Relaxed structures from a DFT study of C at the coherent interface of Rh(111) with Ru(0001)

They can include metastable forms and reference structures, such as a clean host or a free molecule. Learned potentials proposed many of the starting structures, and made any amorphous part.

A periodic cell (CRh84Ru48), relaxed in r2SCAN with the first 24 atoms held:
133
Lattice="8.0618 4.6545 0 -8.0618 4.6545 0 1.3436 -0.7757 23.9322" pbc="T T T"
Ru -1.354 2.332 19.419
Ru 1.334 2.332 19.419
Ru 4.021 2.332 19.419
Ru -5.385 4.658 19.419
Ru -2.697 4.659 19.419
Ru -0.01 4.659 19.419
Ru 2.677 4.659 19.419
Ru 5.365 4.659 19.419
Ru 8.052 4.659 19.419
Ru -1.354 6.986 19.419
Ru 1.334 6.986 19.419
Ru 4.021 6.986 19.419
Rh -0.01 1.556 21.583
Rh 2.678 1.556 21.583
Rh -6.728 3.884 21.583
Rh -4.041 3.883 21.583
Rh -1.354 3.883 21.583
Rh 1.334 3.883 21.583
Rh 4.021 3.883 21.583
Rh 6.708 3.884 21.583
Rh -2.697 6.21 21.583
Rh -0.01 6.21 21.583
Rh 2.677 6.21 21.583
Rh 5.365 6.21 21.583
Rh 1.334 0.78 2.059
Rh -2.698 3.107 2.062
Rh -0.01 3.107 2.06
Rh 2.679 3.107 2.062
Rh 5.366 3.107 2.061
Rh -4.041 5.435 2.061
Rh -1.354 5.433 2.061
Rh 1.335 5.433 2.061
Rh 4.022 5.435 2.061
Rh 6.709 5.434 2.06
Rh -0.01 7.76 2.061
Rh 2.677 7.761 2.061
Rh -1.357 2.335 4.243
Rh 1.338 2.335 4.243
Rh -5.383 4.66 4.249
Rh -2.698 4.662 4.25
Rh -0.009 4.661 4.249
Rh 2.68 4.663 4.25
Rh 5.364 4.66 4.249
Rh 8.053 4.655 4.243
Rh 1.335 6.985 4.25
Rh 4.019 6.987 4.25
Rh 4.024 2.333 4.25
Rh -1.354 6.985 4.25
Rh -2.701 1.567 6.434
Rh -0.009 1.558 6.392
Rh 2.683 1.567 6.434
Rh -4.046 3.889 6.443
Rh -1.363 3.885 6.434
Rh 1.344 3.885 6.433
Rh 4.027 3.889 6.442
Rh 6.715 3.877 6.434
Rh -2.696 6.213 6.441
Rh -0.009 6.205 6.443
Rh 2.678 6.213 6.44
Rh 1.329 8.531 6.433
Rh 1.403 0.742 8.589
Rh -2.731 3.127 8.628
Rh 2.714 3.127 8.628
Rh 5.369 3.095 8.648
Rh -0.008 3.183 8.587
Rh -4.03 5.442 8.648
Rh -1.362 5.437 8.648
Rh 1.346 5.437 8.647
Rh 4.013 5.442 8.647
Rh 6.642 5.396 8.589
Rh -0.009 7.722 8.628
Rh 2.675 7.75 8.647
C -0.01 1.555 9.733
Rh 4.028 2.322 10.885
Rh -1.42 2.37 10.919
Rh 1.4 2.371 10.92
Rh -5.349 4.638 10.899
Rh 5.329 4.638 10.9
Rh 8.052 4.58 10.921
Rh -2.692 4.669 10.886
Rh -0.01 4.7 10.899
Rh 2.672 4.669 10.885
Rh -1.365 6.986 10.886
Rh 1.345 6.986 10.885
Rh 4.015 6.977 10.885
Ru -0.008 1.559 13.098
Ru 2.682 1.556 13.059
Ru -6.721 3.887 13.059
Ru -4.038 3.887 13.06
Ru -1.348 3.891 13.06
Ru 1.333 3.892 13.06
Ru 4.022 3.886 13.06
Ru 6.705 3.887 13.059
Ru -2.695 6.214 13.058
Ru -0.008 6.215 13.059
Ru 2.68 6.214 13.058
Ru 5.364 6.21 13.059
Ru -4.04 2.332 15.169
Ru -1.355 2.334 15.178
Ru 1.336 2.334 15.178
Ru 4.021 2.332 15.169
Ru -5.381 4.659 15.183
Ru -2.695 4.66 15.169
Ru -0.009 4.663 15.183
Ru 2.677 4.66 15.169
Ru 5.363 4.658 15.183
Ru 8.053 4.657 15.178
Ru -1.353 6.988 15.169
Ru 1.335 6.988 15.168
Ru -2.697 1.56 17.308
Ru -0.008 1.559 17.315
Ru 2.68 1.56 17.308
Ru -6.726 3.884 17.308
Ru -4.038 3.885 17.309
Ru -1.354 3.887 17.308
Ru 1.337 3.887 17.308
Ru 4.021 3.886 17.309
Ru 6.71 3.885 17.308
Ru -2.696 6.214 17.308
Ru -0.008 6.216 17.309
Ru 2.679 6.214 17.309
Rh -1.354 0.782 23.808
Rh 1.333 0.782 23.807
Rh 4.021 0.782 23.807
Rh -5.385 3.108 23.807
Rh -2.698 3.109 23.807
Rh -0.011 3.109 23.808
Rh 2.677 3.109 23.808
Rh 5.365 3.109 23.807
Rh 8.052 3.109 23.807
Rh -1.354 5.436 23.808
Rh 1.333 5.435 23.807
Rh 4.02 5.436 23.807

A periodic cell (CRh84Ru48), relaxed in r2SCAN with the first 24 atoms held:
133
Lattice="8.0618 4.6545 0 -8.0618 4.6545 0 1.3436 -0.7757 23.9322" pbc="T T T"
Ru -1.354 2.332 19.419
Ru 1.334 2.332 19.419
Ru 4.021 2.332 19.419
Ru -5.385 4.658 19.419
Ru -2.697 4.659 19.419
Ru -0.01 4.659 19.419
Ru 2.677 4.659 19.419
Ru 5.365 4.659 19.419
Ru 8.052 4.659 19.419
Ru -1.354 6.986 19.419
Ru 1.334 6.986 19.419
Ru 4.021 6.986 19.419
Rh -0.01 1.556 21.583
Rh 2.678 1.556 21.583
Rh -6.728 3.884 21.583
Rh -4.041 3.883 21.583
Rh -1.354 3.883 21.583
Rh 1.334 3.883 21.583
Rh 4.021 3.883 21.583
Rh 6.708 3.884 21.583
Rh -2.697 6.21 21.583
Rh -0.01 6.21 21.583
Rh 2.677 6.21 21.583
Rh 5.365 6.21 21.583
Rh 1.33 0.784 2.055
Rh -2.696 3.108 2.061
Rh -0.011 3.111 2.063
Rh 2.677 3.111 2.061
Rh 5.365 3.111 2.063
Rh -4.037 5.438 2.056
Rh -1.352 5.436 2.062
Rh 1.333 5.435 2.063
Rh 4.022 5.435 2.062
Rh 6.706 5.436 2.062
Rh -0.012 7.762 2.061
Rh 2.677 7.759 2.056
Rh -0.014 0.016 4.245
Rh 1.323 2.334 4.245
Rh 4.031 2.334 4.245
Rh -5.385 4.662 4.209
Rh -2.693 4.671 4.246
Rh 1.339 6.981 4.246
Rh 4.015 6.981 4.246
Rh -1.36 2.338 4.253
Rh -0.01 4.662 4.253
Rh 2.677 4.654 4.253
Rh 5.364 4.662 4.252
Rh -1.347 6.993 4.252
Rh -0.046 1.581 6.439
Rh 2.677 1.633 6.399
Rh -3.976 3.85 6.399
Rh -2.661 6.235 6.439
Rh 2.677 6.174 6.44
Rh 1.268 8.505 6.4
Rh -1.348 3.896 6.457
Rh 1.323 3.888 6.457
Rh 4.031 3.888 6.457
Rh 6.702 3.896 6.457
Rh -0.005 6.205 6.457
Rh 5.359 6.205 6.457
C -5.384 4.662 7.567
Rh 1.266 0.818 8.718
Rh -2.66 3.087 8.672
Rh -0.004 3.119 8.654
Rh 2.678 3.149 8.672
Rh 5.36 3.119 8.654
Rh -1.346 5.427 8.655
Rh 1.323 5.434 8.655
Rh 4.032 5.434 8.654
Rh 6.701 5.427 8.654
Rh -3.973 5.473 8.718
Rh -0.047 7.741 8.673
Rh 2.677 7.688 8.72
Rh -4.033 2.334 10.906
Rh -1.35 2.329 10.898
Rh 1.338 2.339 10.906
Rh 4.014 2.339 10.906
Rh -5.385 4.66 10.941
Rh -2.695 4.651 10.906
Rh -0.01 4.659 10.897
Rh 2.676 4.664 10.897
Rh 5.363 4.659 10.897
Rh 8.048 4.651 10.906
Rh -1.359 6.984 10.898
Rh 1.325 6.988 10.906
Ru -2.692 1.558 13.062
Ru -0.008 1.561 13.063
Ru 2.679 1.566 13.066
Ru -6.731 3.886 13.066
Ru -4.035 3.886 13.066
Ru -1.348 3.887 13.061
Ru 1.334 3.892 13.062
Ru 4.023 3.892 13.061
Ru 6.705 3.887 13.061
Ru -2.696 6.216 13.063
Ru -0.011 6.212 13.061
Ru 2.679 6.215 13.063
Ru -0.01 0.006 15.173
Ru -4.04 2.333 15.173
Ru -1.353 2.333 15.174
Ru 1.334 2.335 15.173
Ru 4.021 2.335 15.173
Ru -5.384 4.661 15.176
Ru -2.696 4.66 15.173
Ru -0.009 4.66 15.175
Ru 2.678 4.661 15.174
Ru 5.365 4.661 15.175
Ru -1.353 6.988 15.174
Ru 1.333 6.987 15.173
Ru -2.696 1.559 17.309
Ru -0.008 1.56 17.309
Ru 2.679 1.56 17.309
Ru -6.727 3.887 17.309
Ru -4.039 3.886 17.308
Ru -1.353 3.887 17.309
Ru 1.335 3.887 17.309
Ru 4.022 3.887 17.309
Ru 6.71 3.887 17.309
Ru -2.696 6.214 17.309
Ru -0.009 6.214 17.309
Ru 2.679 6.214 17.309
Rh -1.355 0.783 23.807
Rh 1.332 0.784 23.808
Rh 4.02 0.783 23.807
Rh -5.385 3.11 23.807
Rh -2.698 3.11 23.806
Rh -0.011 3.111 23.808
Rh 2.676 3.109 23.808
Rh 5.364 3.109 23.808
Rh 8.051 3.111 23.808
Rh -1.353 5.438 23.808
Rh 1.334 5.437 23.808
Rh 4.02 5.436 23.808

A periodic cell (CRh84Ru48), relaxed in r2SCAN with the first 24 atoms held:
133
Lattice="8.0618 4.6545 0 -8.0618 4.6545 0 1.3436 -0.7757 23.9322" pbc="T T T"
Ru -1.354 2.332 19.419
Ru 1.334 2.332 19.419
Ru 4.021 2.332 19.419
Ru -5.385 4.658 19.419
Ru -2.697 4.659 19.419
Ru -0.01 4.659 19.419
Ru 2.677 4.659 19.419
Ru 5.365 4.659 19.419
Ru 8.052 4.659 19.419
Ru -1.354 6.986 19.419
Ru 1.334 6.986 19.419
Ru 4.021 6.986 19.419
Rh -0.01 1.556 21.583
Rh 2.678 1.556 21.583
Rh -6.728 3.884 21.583
Rh -4.041 3.883 21.583
Rh -1.354 3.883 21.583
Rh 1.334 3.883 21.583
Rh 4.021 3.883 21.583
Rh 6.708 3.884 21.583
Rh -2.697 6.21 21.583
Rh -0.01 6.21 21.583
Rh 2.677 6.21 21.583
Rh 5.365 6.21 21.583
Rh -1.354 0.781 2.06
Rh 1.334 0.78 2.059
Rh -2.698 3.108 2.059
Rh -0.011 3.108 2.06
Rh 2.678 3.108 2.059
Rh 5.365 3.109 2.059
Rh -4.041 5.436 2.06
Rh -1.354 5.435 2.06
Rh 1.333 5.434 2.059
Rh 4.021 5.435 2.06
Rh -0.01 7.762 2.059
Rh 2.677 7.762 2.059
Rh -0.01 0.006 4.245
Rh -4.043 2.334 4.246
Rh -1.356 2.335 4.248
Rh 1.334 2.334 4.245
Rh 4.023 2.335 4.248
Rh -5.385 4.661 4.246
Rh -2.698 4.662 4.246
Rh -0.011 4.659 4.246
Rh 2.678 4.659 4.246
Rh 5.366 4.663 4.247
Rh -1.352 6.988 4.246
Rh 1.334 6.986 4.248
Rh -2.7 1.559 6.437
Rh -0.014 1.562 6.427
Rh 2.681 1.562 6.427
Rh -4.038 3.886 6.433
Rh -1.355 3.889 6.438
Rh 1.334 3.89 6.432
Rh 4.022 3.889 6.438
Rh 6.706 3.885 6.433
Rh -2.695 6.214 6.437
Rh -0.011 6.212 6.438
Rh 2.679 6.212 6.437
Rh 1.334 8.536 6.427
Rh -1.358 0.788 8.617
Rh 1.334 0.782 8.578
Rh -2.7 3.11 8.629
Rh -0.019 3.11 8.617
Rh 2.688 3.111 8.617
Rh 5.369 3.111 8.629
Rh -4.034 5.442 8.617
Rh -1.352 5.437 8.627
Rh 1.335 5.431 8.629
Rh 4.022 5.437 8.627
Rh -0.006 7.755 8.617
Rh 2.675 7.754 8.617
Rh 1.333 2.44 10.773
Rh -5.293 4.608 10.775
Rh 7.961 4.607 10.776
Rh -1.391 2.356 10.851
Rh 4.059 2.356 10.851
Rh -2.68 4.667 10.879
Rh -0.024 4.673 10.879
Rh 2.691 4.674 10.878
Rh 5.346 4.667 10.879
Rh 1.334 6.944 10.852
Rh -1.358 6.968 10.879
Rh 4.025 6.968 10.879
C 1.334 0.784 11.802
Ru -2.683 1.565 13.047
Ru -1.348 3.876 13.047
Ru 4.02 3.876 13.046
Ru -2.708 6.22 13.048
Ru 0.001 6.224 13.048
Ru 2.67 6.224 13.047
Ru -0.055 1.589 13.082
Ru 2.726 1.589 13.081
Ru -4.021 3.877 13.056
Ru 1.336 3.909 13.056
Ru 6.692 3.878 13.056
Ru 1.336 8.487 13.082
Ru -1.365 2.341 15.205
Ru 1.334 2.344 15.183
Ru 4.033 2.34 15.205
Ru -5.374 4.656 15.182
Ru -2.694 4.661 15.166
Ru -0.011 4.662 15.167
Ru 2.68 4.662 15.167
Ru 5.363 4.662 15.167
Ru 8.043 4.655 15.182
Ru -1.354 6.985 15.167
Ru 1.334 6.973 15.204
Ru 4.022 6.985 15.167
Ru -2.7 1.558 17.309
Ru -0.009 1.56 17.306
Ru 2.679 1.559 17.306
Ru -6.727 3.886 17.305
Ru -4.037 3.885 17.312
Ru -1.353 3.891 17.309
Ru 1.335 3.89 17.313
Ru 4.023 3.891 17.308
Ru 6.707 3.886 17.312
Ru -2.692 6.212 17.309
Ru -0.012 6.211 17.309
Ru 2.682 6.211 17.309
Rh -1.355 0.783 23.806
Rh 1.333 0.783 23.808
Rh 4.02 0.783 23.807
Rh -5.385 3.109 23.807
Rh -2.698 3.11 23.806
Rh -0.011 3.11 23.806
Rh 2.677 3.11 23.806
Rh 5.364 3.11 23.806
Rh 8.051 3.11 23.806
Rh -1.354 5.437 23.806
Rh 1.333 5.437 23.807
Rh 4.02 5.437 23.806

A periodic cell (CRh84Ru48), relaxed in r2SCAN with the first 24 atoms held:
133
Lattice="8.0618 4.6545 0 -8.0618 4.6545 0 1.3436 -0.7757 23.9322" pbc="T T T"
Ru -1.354 2.332 19.419
Ru 1.334 2.332 19.419
Ru 4.021 2.332 19.419
Ru -5.385 4.658 19.419
Ru -2.697 4.659 19.419
Ru -0.01 4.659 19.419
Ru 2.677 4.659 19.419
Ru 5.365 4.659 19.419
Ru 8.052 4.659 19.419
Ru -1.354 6.986 19.419
Ru 1.334 6.986 19.419
Ru 4.021 6.986 19.419
Rh -0.01 1.556 21.583
Rh 2.678 1.556 21.583
Rh -6.728 3.884 21.583
Rh -4.041 3.883 21.583
Rh -1.354 3.883 21.583
Rh 1.334 3.883 21.583
Rh 4.021 3.883 21.583
Rh 6.708 3.884 21.583
Rh -2.697 6.21 21.583
Rh -0.01 6.21 21.583
Rh 2.677 6.21 21.583
Rh 5.365 6.21 21.583
Rh 1.333 0.78 2.055
Rh -2.7 3.109 2.054
Rh -0.011 3.109 2.058
Rh 2.677 3.105 2.055
Rh 5.364 3.108 2.058
Rh -4.041 5.434 2.055
Rh -1.353 5.434 2.058
Rh 1.333 5.434 2.058
Rh 4.021 5.434 2.058
Rh 6.707 5.434 2.058
Rh -0.008 7.764 2.054
Rh 2.677 7.762 2.055
Rh -0.013 0.009 4.241
Rh -1.364 2.339 4.234
Rh 1.329 2.334 4.241
Rh 4.024 2.334 4.24
Rh 2.677 4.649 4.236
Rh -5.385 4.66 4.241
Rh -2.695 4.664 4.241
Rh -0.011 4.661 4.25
Rh 5.364 4.661 4.249
Rh -1.344 6.994 4.234
Rh 1.334 6.984 4.24
Rh 4.019 6.984 4.241
Rh -0.036 1.574 6.402
Rh 2.677 1.562 6.412
Rh -4.039 3.884 6.413
Rh -1.36 3.893 6.441
Rh 1.33 3.877 6.44
Rh 4.023 3.877 6.44
Rh 6.713 3.893 6.441
Rh -2.673 6.229 6.402
Rh -0.001 6.215 6.44
Rh 2.677 6.184 6.401
Rh 5.354 6.215 6.441
Rh 1.33 8.539 6.413
Rh 1.172 0.872 8.572
Rh -2.684 3.1 8.645
Rh -0.035 3.135 8.645
Rh 2.677 3.124 8.644
Rh 5.39 3.136 8.644
Rh -1.316 5.443 8.645
Rh 1.322 5.399 8.644
Rh 4.032 5.4 8.644
Rh 6.671 5.443 8.645
Rh -3.878 5.529 8.572
Rh 2.676 7.575 8.571
Rh -0.024 7.754 8.644
C -5.383 4.659 9.234
Rh -1.352 2.33 10.884
Rh 1.328 2.355 10.898
Rh 4.023 2.355 10.898
Rh -2.677 4.652 10.898
Rh -0.011 4.659 10.886
Rh 2.675 4.664 10.885
Rh 5.362 4.66 10.886
Rh 8.028 4.652 10.898
Rh -1.359 6.985 10.884
Rh 1.315 6.972 10.898
Rh 4.036 6.972 10.898
Rh -5.386 4.661 11.101
Ru -2.693 1.561 13.056
Ru -0.008 1.561 13.059
Ru 2.678 1.602 13.101
Ru -4.005 3.868 13.1
Ru -1.352 3.885 13.056
Ru 1.337 3.89 13.056
Ru 4.019 3.891 13.056
Ru 6.707 3.885 13.056
Ru -2.698 6.215 13.059
Ru -0.013 6.216 13.056
Ru 2.678 6.216 13.059
Ru 1.299 8.522 13.1
Ru -0.016 0.009 15.179
Ru -1.352 2.333 15.175
Ru 1.329 2.337 15.182
Ru 4.026 2.338 15.181
Ru -5.384 4.661 15.181
Ru -2.691 4.663 15.18
Ru -0.01 4.66 15.171
Ru 2.677 4.662 15.175
Ru 5.364 4.66 15.171
Ru -1.355 6.987 15.175
Ru 1.333 6.981 15.18
Ru 4.022 6.981 15.18
Ru -2.695 1.558 17.31
Ru -0.01 1.56 17.313
Ru 2.678 1.561 17.311
Ru -6.729 3.886 17.311
Ru -4.039 3.886 17.311
Ru -1.351 3.887 17.31
Ru 1.334 3.889 17.311
Ru 4.022 3.889 17.311
Ru 6.708 3.887 17.311
Ru -2.695 6.215 17.312
Ru -0.01 6.213 17.31
Ru 2.678 6.213 17.312
Rh 1.332 0.783 23.805
Rh 4.02 0.781 23.805
Rh -5.385 3.109 23.805
Rh -2.698 3.109 23.805
Rh -0.011 3.11 23.804
Rh 2.676 3.108 23.805
Rh 5.364 3.108 23.804
Rh 8.051 3.11 23.804
Rh -1.354 5.437 23.805
Rh 1.333 5.436 23.805
Rh 4.02 5.435 23.805
Rh 6.706 5.436 23.805

A periodic cell (CRh84Ru48), relaxed in r2SCAN with the first 24 atoms held:
133
Lattice="8.0618 4.6545 0 -8.0618 4.6545 0 1.3436 -0.7757 23.9322" pbc="T T T"
Ru -1.354 2.332 19.419
Ru 1.334 2.332 19.419
Ru 4.021 2.332 19.419
Ru -5.385 4.658 19.419
Ru -2.697 4.659 19.419
Ru -0.01 4.659 19.419
Ru 2.677 4.659 19.419
Ru 5.365 4.659 19.419
Ru 8.052 4.659 19.419
Ru -1.354 6.986 19.419
Ru 1.334 6.986 19.419
Ru 4.021 6.986 19.419
Rh -0.01 1.556 21.583
Rh 2.678 1.556 21.583
Rh -6.728 3.884 21.583
Rh -4.041 3.883 21.583
Rh -1.354 3.883 21.583
Rh 1.334 3.883 21.583
Rh 4.021 3.883 21.583
Rh 6.708 3.884 21.583
Rh -2.697 6.21 21.583
Rh -0.01 6.21 21.583
Rh 2.677 6.21 21.583
Rh 5.365 6.21 21.583
Rh 1.334 0.779 2.057
Rh -2.7 3.108 2.057
Rh -0.011 3.107 2.057
Rh 2.679 3.107 2.057
Rh 5.367 3.108 2.056
Rh -4.04 5.435 2.057
Rh -1.354 5.434 2.06
Rh 1.334 5.43 2.057
Rh 4.021 5.434 2.06
Rh 6.708 5.435 2.057
Rh -0.009 7.76 2.057
Rh 2.677 7.76 2.056
Rh -1.362 2.337 4.235
Rh 1.334 2.335 4.239
Rh 4.03 2.337 4.235
Rh -5.382 4.658 4.239
Rh -2.698 4.661 4.248
Rh -0.01 4.659 4.248
Rh 2.678 4.659 4.248
Rh 5.366 4.661 4.248
Rh 8.05 4.658 4.239
Rh -1.352 6.986 4.249
Rh 1.334 6.976 4.234
Rh 4.02 6.987 4.248
Rh -2.702 1.56 6.438
Rh -0.034 1.571 6.401
Rh 2.701 1.571 6.401
Rh -4.043 3.886 6.441
Rh -1.358 3.888 6.438
Rh 1.334 3.882 6.44
Rh 4.025 3.888 6.438
Rh 6.712 3.886 6.441
Rh -2.692 6.214 6.438
Rh -0.011 6.207 6.439
Rh 2.678 6.206 6.438
Rh 1.334 8.511 6.399
Rh 1.335 0.778 8.447
Rh -2.698 3.107 8.639
Rh -0.026 3.123 8.624
Rh 2.696 3.123 8.623
Rh 5.367 3.107 8.64
Rh -4.017 5.439 8.624
Rh -1.352 5.434 8.645
Rh 1.335 5.431 8.639
Rh 4.021 5.434 8.644
Rh 6.686 5.439 8.624
Rh -0.015 7.737 8.624
Rh 2.684 7.737 8.623
C 1.333 0.788 10.306
Rh -1.363 2.338 10.879
Rh 4.029 2.338 10.879
Rh 1.333 2.542 10.918
Rh -5.209 4.558 10.917
Rh -2.654 4.648 10.885
Rh 5.321 4.648 10.884
Rh 7.877 4.557 10.916
Rh -0.022 4.706 10.885
Rh 2.689 4.706 10.885
Rh -1.387 6.957 10.886
Rh 1.333 6.976 10.88
Rh 4.054 6.957 10.885
Ru -2.69 1.553 13.057
Ru -0.01 1.562 13.077
Ru 2.681 1.562 13.077
Ru -6.727 3.885 13.077
Ru -4.021 3.877 13.087
Ru -1.343 3.886 13.058
Ru 1.336 3.908 13.089
Ru 4.014 3.887 13.058
Ru 6.692 3.878 13.087
Ru -2.701 6.208 13.058
Ru -0.012 6.223 13.058
Ru 2.683 6.223 13.057
Ru -0.011 0.006 15.177
Ru -1.351 2.332 15.17
Ru 1.334 2.334 15.177
Ru 4.019 2.332 15.17
Ru -5.383 4.66 15.176
Ru -2.69 4.66 15.177
Ru -0.012 4.667 15.178
Ru 2.681 4.667 15.178
Ru 5.358 4.66 15.177
Ru -1.356 6.982 15.177
Ru 1.334 6.991 15.17
Ru 4.025 6.982 15.177
Ru -2.695 1.56 17.31
Ru -0.009 1.56 17.31
Ru 2.679 1.56 17.31
Ru -6.727 3.886 17.31
Ru -4.038 3.886 17.308
Ru -1.352 3.886 17.31
Ru 1.335 3.888 17.309
Ru 4.022 3.886 17.31
Ru 6.709 3.886 17.309
Ru -2.697 6.215 17.31
Ru -0.008 6.215 17.31
Ru 2.678 6.214 17.31
Rh -1.355 0.782 23.805
Rh 1.333 0.782 23.805
Rh 4.02 0.782 23.805
Rh -5.385 3.108 23.805
Rh -2.698 3.109 23.805
Rh -0.011 3.11 23.805
Rh 2.677 3.109 23.805
Rh 5.365 3.11 23.805
Rh 8.052 3.109 23.805
Rh -1.353 5.437 23.805
Rh 1.333 5.435 23.805
Rh 4.02 5.435 23.805

A periodic cell (CRh84Ru48), relaxed in r2SCAN with the first 24 atoms held:
133
Lattice="8.0618 4.6545 0 -8.0618 4.6545 0 1.3436 -0.7757 23.9322" pbc="T T T"
Ru -1.354 2.332 19.419
Ru 1.334 2.332 19.419
Ru 4.021 2.332 19.419
Ru -5.385 4.658 19.419
Ru -2.697 4.659 19.419
Ru -0.01 4.659 19.419
Ru 2.677 4.659 19.419
Ru 5.365 4.659 19.419
Ru 8.052 4.659 19.419
Ru -1.354 6.986 19.419
Ru 1.334 6.986 19.419
Ru 4.021 6.986 19.419
Rh -0.01 1.556 21.583
Rh 2.678 1.556 21.583
Rh -6.728 3.884 21.583
Rh -4.041 3.883 21.583
Rh -1.354 3.883 21.583
Rh 1.334 3.883 21.583
Rh 4.021 3.883 21.583
Rh 6.708 3.884 21.583
Rh -2.697 6.21 21.583
Rh -0.01 6.21 21.583
Rh 2.677 6.21 21.583
Rh 5.365 6.21 21.583
Rh 1.332 0.779 2.049
Rh -2.7 3.107 2.05
Rh 2.676 3.105 2.049
Rh -4.042 5.434 2.049
Rh -0.01 7.762 2.049
Rh 2.676 7.761 2.049
Rh -0.013 3.108 2.051
Rh 5.364 3.108 2.052
Rh -1.354 5.434 2.051
Rh 1.332 5.433 2.052
Rh 4.019 5.432 2.051
Rh 6.705 5.434 2.051
Rh -0.014 0.007 4.234
Rh -1.362 2.336 4.23
Rh 1.329 2.333 4.233
Rh 4.022 2.333 4.233
Rh -5.386 4.659 4.229
Rh -2.697 4.662 4.234
Rh -0.012 4.659 4.239
Rh 2.675 4.651 4.23
Rh 5.363 4.659 4.239
Rh -1.348 6.991 4.23
Rh 1.333 6.983 4.233
Rh 4.019 6.983 4.233
Rh -0.026 1.566 6.403
Rh 2.676 1.563 6.404
Rh -4.038 3.881 6.404
Rh -1.356 3.885 6.428
Rh 1.331 3.885 6.428
Rh 4.019 3.885 6.428
Rh 6.706 3.885 6.428
Rh -2.684 6.221 6.404
Rh -0.011 6.212 6.428
Rh 2.676 6.196 6.402
Rh 5.363 6.211 6.428
Rh 1.327 8.536 6.404
Rh 1.284 0.808 8.542
Rh -3.993 5.463 8.543
Rh 2.676 7.704 8.542
Rh -2.705 3.11 8.623
Rh -0.016 3.113 8.619
Rh 2.676 3.1 8.622
Rh 5.369 3.113 8.618
Rh -1.346 5.436 8.618
Rh 1.331 5.425 8.618
Rh 4.022 5.426 8.618
Rh 6.699 5.436 8.617
Rh -0.004 7.765 8.623
Rh -5.386 4.659 10.473
Rh 1.317 2.345 10.848
Rh 4.034 2.345 10.847
Rh -2.68 4.664 10.846
Rh 8.031 4.663 10.846
Rh 1.326 6.966 10.848
Rh 4.023 6.967 10.847
Rh -1.358 2.333 10.862
Rh -0.012 4.659 10.864
Rh 2.676 4.655 10.861
Rh 5.362 4.66 10.864
Rh -1.353 6.987 10.862
C -5.384 4.666 12.289
Ru -2.692 1.557 13.034
Ru -0.023 1.568 13.044
Ru -1.347 3.885 13.034
Ru 1.334 3.893 13.033
Ru 4.023 3.893 13.033
Ru 6.703 3.886 13.034
Ru -2.683 6.223 13.044
Ru -0.014 6.211 13.035
Ru 2.678 6.198 13.044
Ru 2.678 1.697 13.142
Ru -3.923 3.819 13.141
Ru 1.218 8.473 13.142
Ru -0.03 0.022 15.188
Ru -1.352 2.333 15.177
Ru 1.31 2.343 15.19
Ru 4.045 2.342 15.19
Ru -5.384 4.66 15.215
Ru -2.677 4.676 15.188
Ru -0.009 4.66 15.165
Ru 2.677 4.66 15.175
Ru 5.364 4.66 15.165
Ru -1.355 6.987 15.177
Ru 1.338 6.961 15.189
Ru 4.017 6.962 15.189
Ru -2.694 1.556 17.31
Ru -0.012 1.561 17.327
Ru 2.679 1.565 17.312
Ru -4.034 3.884 17.313
Ru -1.348 3.886 17.311
Ru 1.334 3.891 17.311
Ru 4.023 3.891 17.311
Ru 6.706 3.886 17.311
Ru -2.693 6.215 17.326
Ru -0.012 6.21 17.311
Ru 2.678 6.209 17.326
Ru 1.329 8.539 17.313
Rh 1.331 0.782 23.802
Rh 4.02 0.782 23.802
Rh -2.698 3.109 23.802
Rh -0.012 3.109 23.801
Rh 2.676 3.109 23.801
Rh 5.364 3.108 23.801
Rh 8.05 3.109 23.801
Rh -1.354 5.437 23.802
Rh 1.332 5.436 23.801
Rh 4.019 5.435 23.801
Rh 6.706 5.436 23.801
Rh 2.676 7.763 23.803
